Relaxed structures: Fm-3m NaCl(110) on Pnnm InS(100)

2 cells of NaCl(110) on 1 of InS(100), with [1-10] along [001]; the film is strained by +0.7% and −3.6% in the plane and +0.7% along its normal. The learned potential PET-MAD placed the film on the substrate, for up to three pairs of terminations. DFT then relaxed up to 6 Å on each side of the interface, with the rest of the substrate held and the rest of the film rigid, and the same atoms of each slab alone.

The strained slab of Fm-3m NaCl(110) alone (20 Cl and 20 Na atoms), relaxed in r2SCAN+rVV10:
40
Lattice="3.9544 0 0 0 10.6999 0 0 0 32" pbc="T T F"
Cl 3.951 2.682 7.07
Cl 3.951 8.032 7.07
Na 3.944 0.009 7.289
Na 3.944 5.359 7.289
Na 1.973 2.684 8.999
Na 1.973 8.034 8.999
Cl 1.97 0.008 9.118
Cl 1.97 5.358 9.118
Cl 3.949 2.683 11.042
Cl 3.949 8.033 11.042
Na 3.947 0.009 11.092
Na 3.947 5.359 11.092
Cl 1.972 0.009 13.035
Na 1.972 2.684 13.035
Cl 1.972 5.359 13.035
Na 1.972 8.034 13.035
Na 3.949 0.009 15.011
Cl 3.949 2.684 15.011
Na 3.949 5.359 15.011
Cl 3.949 8.034 15.011
Cl 1.972 0.009 16.988
Na 1.972 2.684 16.988
Cl 1.972 5.359 16.988
Na 1.972 8.034 16.988
Na 3.949 0.009 18.965
Cl 3.949 2.684 18.965
Na 3.949 5.359 18.965
Cl 3.949 8.034 18.965
Na 1.969 2.684 20.905
Na 1.969 8.034 20.905
Cl 1.973 0.008 20.959
Cl 1.973 5.358 20.959
Cl 3.947 2.683 22.881
Cl 3.947 8.033 22.881
Na 0 0.009 23
Na 0 5.358 23
Na 1.966 2.684 24.709
Na 1.966 8.034 24.709
Cl 1.977 0.008 24.93
Cl 1.977 5.358 24.93
